Relaxed structures: R-3 ZnSnF6(01-12) on P63mc AlN(11-20)

1 cell of ZnSnF6(01-12) on 1 of AlN(11-20), with [2-1-10] along [0001]; the film is strained by −0.6% and −2.1% in the plane and +0.4% along its normal. The learned potential PET-MAD placed the film on the substrate, for up to three pairs of terminations. DFT then relaxed up to 6 Å on each side of the interface, with the rest of the substrate held and the rest of the film rigid, and the same atoms of each slab alone.

The interface (24 Al, 30 F, 24 N, 5 Sn and 5 Zn atoms), relaxed in r2SCAN+rVV10:
88
Lattice="4.9718 0 0 0 5.3721 0 0 0 50.4" pbc="T T F"
N 3.107 0.896 7.296
N 0.623 4.478 7.297
Al 4.869 0.734 7.467
Al 2.385 4.64 7.464
N 0.591 1.79 8.816
Al 2.488 1.804 8.779
Al 0.001 3.568 8.778
N 3.077 3.582 8.815
N 3.063 0.905 10.372
Al 4.963 0.891 10.391
N 0.577 4.468 10.371
Al 2.478 4.482 10.39
N 0.582 1.79 11.924
Al 2.478 1.794 11.926
N 3.068 3.582 11.923
Al 4.963 3.579 11.926
N 3.066 0.895 13.473
Al 4.963 0.895 13.473
N 0.58 4.477 13.473
Al 2.478 4.477 13.473
N 0.58 1.791 15.023
Al 2.478 1.791 15.023
N 3.066 3.581 15.023
Al 4.963 3.581 15.023
N 3.066 0.895 16.574
Al 4.963 0.895 16.574
N 0.58 4.477 16.574
Al 2.478 4.477 16.574
N 0.58 1.791 18.125
Al 2.478 1.791 18.125
N 3.066 3.581 18.125
Al 4.963 3.581 18.125
N 3.069 0.897 19.673
Al 4.967 0.895 19.685
N 0.582 4.476 19.671
Al 2.479 4.478 19.678
Al 2.486 1.797 21.219
N 3.066 3.588 21.229
Al 4.962 3.581 21.217
N 0.586 1.786 21.252
Al 0.007 0.877 22.814
N 3.083 0.902 22.763
N 0.579 4.465 22.756
Al 2.474 4.483 22.803
Al 2.514 1.855 24.25
N 3.067 3.593 24.326
Al 4.906 3.566 24.28
N 0.652 1.82 24.384
F 0.533 4.755 25.395
F 3.27 0.862 25.532
Sn 0.318 1.256 26.422
Zn 2.705 4.113 26.351
F 4.388 3.033 26.528
F 1.782 2.495 26.908
F 1.649 0.063 27.324
F 4.295 0.9 28.063
F 3.207 3.84 28.464
F 1.509 1.837 29.597
F 0.734 4.473 29.669
Zn 4.851 0.818 30.159
Sn 2.376 3.517 30.187
F 4 2.53 30.733
F 3.232 5.198 30.742
F 0.637 0.6 32.049
F 1.639 3.287 31.994
F 3.252 1.364 33.307
F 4.013 4.065 33.297
Sn 4.867 0.374 33.869
Zn 2.381 3.061 33.87
F 0.747 2.058 34.438
F 1.514 4.763 34.428
F 4.125 0.147 35.689
F 3.123 2.833 35.744
F 1.527 0.925 36.992
F 0.766 3.596 37.002
Sn 2.381 2.606 37.564
Zn 4.867 5.293 37.565
F 3.991 1.619 38.132
F 3.223 4.292 38.139
F 1.579 2.361 39.346
F 0.573 5.036 39.506
F 3.29 0.502 40.761
F 4.019 3.114 40.751
Zn 2.353 2.158 41.165
Sn 4.876 4.817 41.37
F 1.557 3.799 41.834
F 0.854 1.123 41.885
F 4.131 4.622 43.107

The strained slab of R-3 ZnSnF6(01-12) alone (30 F, 5 Sn and 5 Zn atoms), relaxed in r2SCAN+rVV10:
40
Lattice="4.9718 0 0 0 5.3721 0 0 0 32" pbc="T T F"
F 0.644 1.53 6.763
F 3.918 5.017 7.992
F 3.219 2.34 8.057
Sn 4.871 1.322 8.492
Zn 2.435 3.981 8.749
F 1.48 0.269 9.1
F 0.753 3.017 9.117
F 4.201 1.089 10.355
F 3.199 3.767 10.556
F 1.562 1.846 11.747
F 0.8 4.511 11.752
Zn 4.878 0.844 12.269
Sn 2.401 3.525 12.34
F 4.021 2.543 12.876
F 3.253 5.211 12.885
F 1.66 3.3 14.136
F 0.658 0.613 14.191
F 3.273 1.377 15.449
F 4.034 4.078 15.439
Sn 4.887 0.387 16.011
Zn 2.402 3.074 16.012
F 0.767 2.071 16.58
F 1.535 4.775 16.571
F 4.146 0.16 17.832
F 3.144 2.846 17.886
F 1.548 0.938 19.134
F 0.787 3.609 19.144
Sn 2.401 2.619 19.706
Zn 4.888 5.306 19.707
F 4.011 1.631 20.275
F 3.244 4.305 20.281
F 1.6 2.374 21.488
F 0.594 5.049 21.648
F 3.311 0.515 22.903
F 4.039 3.127 22.893
Zn 2.373 2.171 23.307
Sn 4.897 4.83 23.513
F 0.874 1.136 24.028
F 1.578 3.812 23.977
F 4.152 4.635 25.25
